Relaxed structures: R-3m RbNdSe2(10-14) on Fd-3m Ge(100)

2 cells of RbNdSe2(10-14) on 5 of Ge(100), with [1-210] along [01-3]; the film is strained by +3.0% and −4.6% in the plane and +0.8% along its normal. The learned potential PET-MAD placed the film on the substrate, for up to three pairs of terminations. DFT then relaxed up to 6 Å on each side of the interface, with the rest of the substrate held and the rest of the film rigid, and the same atoms of each slab alone.

The interface (80 Ge, 10 H, 12 Nd, 12 Rb and 24 Se atoms), relaxed in r2SCAN+rVV10:
138
Lattice="4.0008 8.0016 0 -8.0016 4.0008 0 0 0 56" pbc="T T F"
H -2.807 2.016 7.312
H -1.188 2.007 7.317
H -6.807 6.016 7.312
H -5.189 6.008 7.317
H -2.807 6.016 7.312
H -1.188 6.008 7.317
H 1.194 6.016 7.312
H 2.812 6.008 7.317
H -2.807 10.017 7.312
H -1.188 10.009 7.317
Ge -3.996 2.009 8.256
Ge 0.005 2.009 8.256
Ge -3.996 6.01 8.256
Ge 0.005 6.01 8.256
Ge -3.996 10.011 8.256
Ge 0.003 0.008 9.634
Ge -3.997 4.009 9.634
Ge 0.003 4.009 9.634
Ge -3.997 8.01 9.634
Ge 0.003 8.01 9.634
Ge -5.998 4.005 11.043
Ge -1.997 4.005 11.043
Ge 2.004 4.005 11.043
Ge -1.997 8.006 11.043
Ge 2.004 8.006 11.043
Ge -1.999 2.005 12.464
Ge -6 6.005 12.464
Ge -1.999 6.005 12.464
Ge 2.001 6.005 12.464
Ge -2 10.006 12.464
Ge -4.001 2 13.88
Ge 0 2 13.88
Ge -4.001 6.001 13.88
Ge 0 6.001 13.88
Ge -4.001 10.002 13.88
Ge 0 0 15.295
Ge -4.001 4.001 15.295
Ge 0 4.001 15.295
Ge -4.001 8.002 15.295
Ge 0 8.002 15.295
Ge -6.001 4.001 16.709
Ge -2 4.001 16.709
Ge 2 4.001 16.709
Ge -2 8.002 16.709
Ge 2 8.002 16.709
Ge -2 2 18.124
Ge -6.001 6.001 18.124
Ge -2 6.001 18.124
Ge 2 6.001 18.124
Ge -2 10.002 18.124
Ge -4.001 2 19.538
Ge 0 2 19.538
Ge -4.001 6.001 19.538
Ge 0 6.001 19.538
Ge -4.001 10.002 19.538
Ge 0 0 20.953
Ge -4.001 4.001 20.953
Ge 0 4.001 20.953
Ge -4.001 8.002 20.953
Ge 0 8.002 20.953
Ge -6.001 4.001 22.367
Ge -2 4.001 22.367
Ge 2 4.001 22.367
Ge -2 8.002 22.367
Ge 2 8.002 22.367
Ge -2 2 23.782
Ge -6.001 6.001 23.782
Ge -2 6.001 23.782
Ge 2 6.001 23.782
Ge -2 10.002 23.782
Ge -0.002 1.938 25.194
Ge -4.006 2.058 25.2
Ge -4.008 6.011 25.239
Ge 0.005 6.089 25.171
Ge -3.991 9.937 25.192
Ge -0.015 4.029 26.455
Ge 0.003 8.09 26.622
Ge -4.028 11.897 26.632
Ge -3.992 4.03 26.689
Ge -3.991 7.986 26.708
Ge -1.9 3.927 27.986
Ge 1.9 4.13 28.029
Ge -5.989 3.868 28.132
Ge 1.97 7.947 28.076
Ge -1.955 8.073 28.117
Ge -6.981 6.006 28.818
Ge -1.329 5.959 29.259
Ge -1.398 1.952 29.384
Ge 1.397 6.012 29.563
Ge -2.532 9.942 29.652
Se -2.613 5.695 31.434
Se -0.745 9.629 31.574
Rb -6.058 4.762 32.016
Nd -2.024 2.761 32.245
Nd 0.111 6.748 32.19
Rb -4.171 8.721 32.221
Se 0.669 3.846 32.531
Se 2.754 7.96 32.588
Se -0.187 6.851 35.139
Se -2.225 2.877 35.195
Rb -1.46 9.975 35.317
Nd 0.571 3.967 35.443
Rb -3.429 5.999 35.415
Nd 2.578 7.988 35.457
Se -6.652 5.097 35.654
Se -4.676 9.095 35.663
Se 0.514 4.018 38.404
Se 2.514 8.019 38.404
Rb -2.739 3.124 38.628
Nd -6.738 5.126 38.628
Rb -0.739 7.125 38.628
Nd -4.737 9.127 38.628
Se -3.991 6.233 38.853
Se -1.991 10.234 38.853
Se -6.771 5.16 41.606
Se -4.771 9.161 41.606
Rb -0.022 4.267 41.831
Nd -4.021 6.268 41.831
Rb 1.978 8.267 41.831
Nd -2.02 10.269 41.831
Se -3.275 3.375 42.056
Se -1.274 7.375 42.056
Se -4.037 6.267 44.881
Se -2.037 10.267 44.881
Nd -3.285 3.39 45.1
Rb -7.229 5.366 45.098
Nd -1.284 7.391 45.1
Rb -5.228 9.367 45.098
Se -0.463 4.481 45.214
Se 1.538 8.482 45.214
Se -3.192 3.343 48.094
Nd -0.366 4.43 48.123
Se -1.191 7.344 48.094
Nd 1.635 8.431 48.123
Se 0.283 1.609 48.541
Se 2.283 5.61 48.541
Rb -4.44 6.472 48.493
Rb -2.439 10.473 48.493

The strained slab of R-3m RbNdSe2(10-14) alone (12 Nd, 12 Rb and 24 Se atoms), relaxed in r2SCAN+rVV10:
48
Lattice="4.0008 8.0016 0 -8.0016 4.0008 0 0 0 30.24" pbc="T T F"
Rb -6.121 4.843 6.894
Se -2.809 5.687 6.916
Rb -4.12 8.844 6.887
Se -0.809 9.688 6.916
Se 0.617 3.974 7.349
Se 2.617 7.975 7.349
Nd -2.185 2.874 7.357
Nd -0.184 6.875 7.357
Se -2.102 2.832 10.191
Se -0.102 6.833 10.191
Nd 0.698 3.932 10.305
Rb -3.368 5.964 10.308
Nd 2.699 7.933 10.305
Rb -1.367 9.965 10.309
Se -6.581 5.071 10.52
Se -4.581 9.071 10.52
Se 0.635 3.972 13.29
Se 2.635 7.973 13.29
Rb -2.618 3.078 13.514
Nd -6.617 5.079 13.514
Rb -0.617 7.079 13.514
Nd -4.616 9.08 13.514
Se -3.87 6.187 13.74
Se -1.869 10.188 13.74
Se -6.65 5.114 16.493
Se -4.65 9.115 16.493
Rb 0.099 4.22 16.717
Nd -3.9 6.222 16.717
Rb 2.099 8.221 16.717
Nd -1.899 10.222 16.717
Se -3.153 3.328 16.942
Se -1.153 7.329 16.942
Se -3.916 6.22 19.768
Se -1.915 10.221 19.768
Nd -3.163 3.344 19.986
Rb -7.108 5.32 19.985
Nd -1.163 7.345 19.986
Rb -5.107 9.321 19.985
Se -0.341 4.435 20.101
Se 1.659 8.436 20.101
Se -3.07 3.296 22.98
Nd -0.245 4.384 23.009
Se -1.07 7.297 22.98
Nd 1.756 8.385 23.009
Se 0.404 1.563 23.427
Se 2.404 5.564 23.427
Rb -4.318 6.426 23.38
Rb -2.318 10.427 23.38
